Relaxed structures from a DFT study of Al substituting for Ir at the asymmetric 52.2° grain boundary (3 -4 0)/(2 -11 10) (Σ75) in CsCl-type IrAl

They can include metastable forms and reference structures, such as a clean host or a free molecule. Learned potentials proposed many of the starting structures, and made any amorphous part.

A form of the boundary (Al167Ir151), relaxed in r2SCAN:
318
Lattice="8.9808 0 0.0053 -2.9936 14.968 0.0077 -2.8582 -4.2769 33.0657" pbc="T T T"
Ir 4.49 0 0
Ir -1.498 14.964 0.016
Al 0.007 12.882 0.322
Al 3.001 12.885 0.324
Al 5.997 12.882 0.322
Ir -1.489 10.779 0.605
Ir 1.505 10.779 0.599
Ir 4.502 10.782 0.595
Al 0.005 8.672 0.905
Al 2.997 8.675 0.908
Al 5.989 8.676 0.914
Ir 1.491 6.583 1.186
Ir 4.484 6.585 1.189
Ir 7.48 6.583 1.19
Al -0.009 4.49 1.496
Al 2.98 4.49 1.49
Al 5.975 4.49 1.493
Ir 1.492 2.371 1.769
Ir 4.479 2.376 1.771
Ir 7.477 2.383 1.766
Al 0.006 0.287 2.122
Al 3 0.283 2.115
Al 5.987 0.286 2.117
Ir -1.484 13.173 2.415
Ir 1.506 13.179 2.39
Ir 4.508 13.174 2.395
Al 0.002 11.067 2.692
Al 3.022 11.067 2.679
Al 6.001 11.068 2.702
Ir -1.485 8.967 2.999
Ir 1.496 8.959 2.984
Ir 4.49 8.976 2.99
Al -0.016 6.873 3.329
Al 2.986 6.878 3.323
Al 5.971 6.874 3.315
Ir 1.48 4.786 3.547
Ir 4.465 4.78 3.549
Ir 7.464 4.778 3.551
Al 0.004 2.678 3.844
Al 5.949 2.672 3.838
Al 2.976 2.685 3.856
Ir 1.519 0.579 4.217
Ir 4.489 0.572 4.21
Ir 7.49 0.582 4.185
Al 3.031 13.462 4.541
Al -2.948 13.457 4.578
Al 0.011 13.466 4.587
Ir 1.528 11.348 4.692
Ir 4.524 11.364 4.742
Ir -1.48 11.361 4.77
Al 6.028 9.241 5.106
Al 0.066 9.246 5.212
Al 2.914 9.254 5.188
Ir -1.528 7.152 5.388
Ir 1.482 7.163 5.404
Ir 4.47 7.156 5.364
Al -0.021 5.096 5.702
Al 5.907 5.107 5.684
Ir 7.439 2.97 5.828
Al 2.969 5.111 5.752
Ir 1.482 2.984 5.897
Ir 4.449 2.964 5.902
Al 0.088 0.863 6.335
Al 5.942 0.839 6.41
Al 3.019 0.895 6.513
Ir 1.549 13.742 6.619
Ir 4.549 13.737 6.602
Al 0.171 11.576 6.736
Al 2.986 11.545 6.786
Ir -1.425 13.741 6.794
Al -2.975 11.601 6.911
Ir 4.526 9.497 7.046
Ir -1.403 9.556 7.185
Al -0.096 7.383 7.568
Al 2.9 7.573 7.576
Ir -1.639 5.36 7.738
Al 5.922 3.201 7.847
Al -0.18 3.295 7.828
Ir 1.353 5.335 7.865
Ir 4.417 5.416 7.887
Al 5.916 7.602 7.949
Al 2.901 3.314 7.982
Ir 7.577 1.081 8.282
Al 0.618 9.627 8.626
Al 3.433 -0.699 8.87
Al 4.358 10.909 8.947
Al -1.026 11.739 8.935
Ir 1.633 11.89 8.888
Al 3.423 13.785 9.008
Al 0.971 0.354 9.075
Ir -3.09 13.012 9.101
Al 5.52 1.293 9.721
Ir 3.033 1.767 9.826
Ir 7.126 3.479 9.951
Al 4.525 4.025 10.032
Al -0.267 5.53 9.981
Al 0.794 2.876 10.057
Ir 1.218 7.697 10.117
Ir 6.129 6.202 10.158
Al 3.578 6.679 10.153
Al -1.421 8.326 10.351
Al 2.492 9.845 10.714
Ir -0.043 10.497 10.876
Al -2.557 11.238 11.009
Ir 3.96 11.943 11.07
Al 1.493 12.656 11.221
Ir -0.988 13.305 11.216
Al -0.489 -0.89 11.334
Ir 6.054 -0.307 11.614
Al 3.584 0.303 11.68
Al -1.372 1.729 11.692
Ir 1.069 1.046 11.799
Ir 5.092 2.442 11.959
Al 2.613 3.187 11.967
Ir 0.108 3.887 12.147
Al 6.585 4.569 12.146
Ir 4.096 5.263 12.237
Al 1.614 5.922 12.15
Ir -0.888 6.659 12.343
Al 5.543 7.457 12.254
Ir 3.063 8.04 12.542
Al 0.586 8.711 12.6
Ir -1.948 9.451 12.764
Al 4.548 10.102 12.757
Ir 2.05 10.852 13.038
Al -0.475 11.573 13.123
Ir -2.973 12.267 13.273
Al 3.54 12.953 13.397
Ir 4.013 -1.345 13.534
Al 1.547 -0.637 13.58
Ir -0.925 0.087 13.739
Al 5.568 0.781 13.834
Ir 3.095 1.482 13.944
Al 0.579 2.179 13.992
Ir -1.917 2.871 14.11
Al 4.583 3.581 14.177
Ir 2.085 4.272 14.27
Al -0.428 4.98 14.345
Ir 6.077 5.679 14.422
Al 3.57 6.366 14.48
Ir 1.061 7.04 14.575
Al -1.42 7.748 14.639
Ir 5.056 8.442 14.743
Al 2.572 9.124 14.852
Ir 0.082 9.836 14.981
Al -2.424 10.526 15.067
Ir 4.062 11.229 15.216
Al 1.569 11.922 15.34
Ir -0.943 12.638 15.452
Al -0.437 -1.611 15.565
Ir 6.053 -0.922 15.683
Al 3.558 -0.21 15.799
Ir 1.076 0.49 15.89
Al -1.424 1.189 16.006
Ir 5.075 1.88 16.132
Al 2.575 2.585 16.2
Ir 0.084 3.271 16.294
Al -2.416 3.967 16.366
Ir 4.073 4.664 16.445
Al 1.574 5.356 16.535
Ir -0.944 6.027 16.634
Al 5.545 6.724 16.713
Ir 3.045 7.42 16.785
Al 0.554 8.106 16.879
Ir -1.946 8.811 16.947
Al 4.553 9.502 17.073
Ir 2.053 10.202 17.188
Al -0.429 10.901 17.28
Ir -2.924 11.613 17.396
Al 3.566 12.302 17.514
Ir 4.072 -1.946 17.627
Al 1.56 -1.231 17.739
Ir -0.933 -0.538 17.863
Al 5.553 0.165 18.012
Ir 3.047 0.855 18.098
Al 0.557 1.567 18.226
Ir -1.927 2.249 18.335
Al 4.549 2.943 18.44
Ir 2.068 3.651 18.504
Al -0.441 4.325 18.599
Ir -2.948 5.012 18.657
Al 3.557 5.711 18.734
Ir 1.044 6.419 18.809
Al -1.454 7.11 18.902
Ir 5.046 7.82 18.969
Al 2.55 8.512 19.086
Ir 0.034 9.209 19.135
Al -2.439 9.91 19.245
Ir 4.054 10.604 19.34
Al 1.582 11.328 19.499
Ir -0.884 12.036 19.545
Al -0.411 -2.262 19.681
Ir 6.102 -1.576 19.806
Al 3.604 -0.882 19.956
Ir 1.079 -0.161 20.041
Al -1.419 0.589 20.322
Ir 5.077 1.24 20.315
Al 2.544 1.98 20.479
Ir 0.066 2.651 20.537
Ir 4.017 4.032 20.736
Al -2.414 3.234 20.824
Ir -0.966 5.428 20.841
Al 1.515 4.77 20.929
Al -3.456 6.122 20.933
Ir 3.021 6.804 20.932
Al 0.516 7.504 21.112
Ir -1.963 8.249 21.119
Ir 2.06 9.645 21.28
Al 4.501 8.962 21.387
Al -0.455 10.388 21.399
Ir -2.925 10.998 21.465
Al 3.618 11.581 21.745
Ir 4.117 -2.613 21.863
Al 1.636 -1.965 21.857
Ir -0.831 -1.252 22.009
Al 5.686 -0.547 22.07
Ir 3.172 0.194 22.203
Al 0.637 0.846 22.364
Al 4.55 2.365 22.728
Al -0.449 4.012 22.926
Ir -3 4.489 22.921
Ir 1.911 2.995 22.962
Al -1.396 6.666 23.047
Al 2.335 7.815 23.022
Al 3.396 5.161 23.098
Ir -3.997 7.213 23.128
Ir 0.096 8.924 23.253
Al -2.391 9.398 23.358
Ir 6.219 -2.321 23.977
Al 2.158 10.337 24.004
Al -0.293 -3.094 24.071
Al 4.156 -1.048 24.144
Al -1.229 -0.218 24.132
Ir 1.496 -1.199 24.191
Al -0.304 11.39 24.209
Al 2.511 1.065 24.452
Ir -4.448 9.61 24.797
Al -2.787 3.089 25.13
Al 0.228 7.377 25.096
Ir -1.288 5.276 25.191
Ir 1.776 5.356 25.214
Al -2.793 7.49 25.232
Ir 4.768 5.331 25.341
Al 3.309 7.396 25.251
Al 0.229 3.118 25.503
Al 3.225 3.308 25.511
Ir 4.532 1.135 25.893
Ir -1.397 1.194 26.033
Al 6.104 -0.91 26.167
Ir 4.555 -3.049 26.285
Al 0.143 -0.854 26.293
Al 2.958 -0.884 26.343
Ir 1.58 -3.051 26.459
Ir -1.42 -3.046 26.476
Al 0.11 9.796 26.566
Al 3.041 9.828 26.743
Al -2.813 9.852 26.669
Ir -1.32 7.727 27.177
Ir 1.647 7.707 27.182
Al 0.16 5.58 27.326
Ir -4.31 7.721 27.251
Al -2.778 5.584 27.395
Al 3.15 5.596 27.377
Ir -1.34 3.535 27.715
Ir 1.647 3.528 27.674
Ir 4.657 3.539 27.691
Al 0.215 1.437 27.891
Al 3.063 1.445 27.867
Al -2.899 1.45 27.973
Ir -1.395 -0.673 28.336
Ir 4.609 -0.67 28.309
Ir 1.601 -0.657 28.387
Al 0.098 -2.771 28.537
Al 3.118 -2.775 28.492
Al 6.078 -2.766 28.501
Ir -4.361 10.109 28.894
Ir -1.36 10.119 28.868
Ir 1.61 10.112 28.862
Al -2.82 8.019 29.24
Al 0.153 8.006 29.223
Al 3.125 8.014 29.235
Ir -4.335 5.913 29.528
Ir -1.336 5.911 29.53
Ir 1.649 5.905 29.531
Al -2.842 3.817 29.764
Al 0.143 3.813 29.756
Al 3.145 3.818 29.75
Ir -1.361 1.715 30.089
Ir 1.633 1.732 30.095
Ir 4.614 1.724 30.08
Al -2.872 -0.377 30.377
Al 0.107 -0.375 30.399
Al 3.127 -0.376 30.387
Ir -1.379 -2.483 30.683
Ir 1.623 -2.488 30.689
Ir 4.613 -2.482 30.664
Al -2.858 10.405 30.962
Al 0.129 10.408 30.964
Al 3.123 10.404 30.957
Ir -4.348 8.308 31.313
Ir -1.35 8.315 31.308
Ir 1.637 8.32 31.31
Al -2.846 6.201 31.586
Al 0.149 6.201 31.589
Al 3.138 6.201 31.583
Ir -4.351 4.108 31.889
Ir -1.355 4.106 31.89
Ir 1.638 4.108 31.893
Al -2.86 2.015 32.165
Al 0.132 2.016 32.171
Al 3.124 2.019 32.174
Ir -1.373 -0.091 32.484
Ir 1.624 -0.088 32.48
Ir 4.618 -0.087 32.474
Al -2.868 -2.191 32.756
Al 0.128 -2.194 32.754
Al 3.122 -2.191 32.757
Ir 4.627 -4.273 33.063
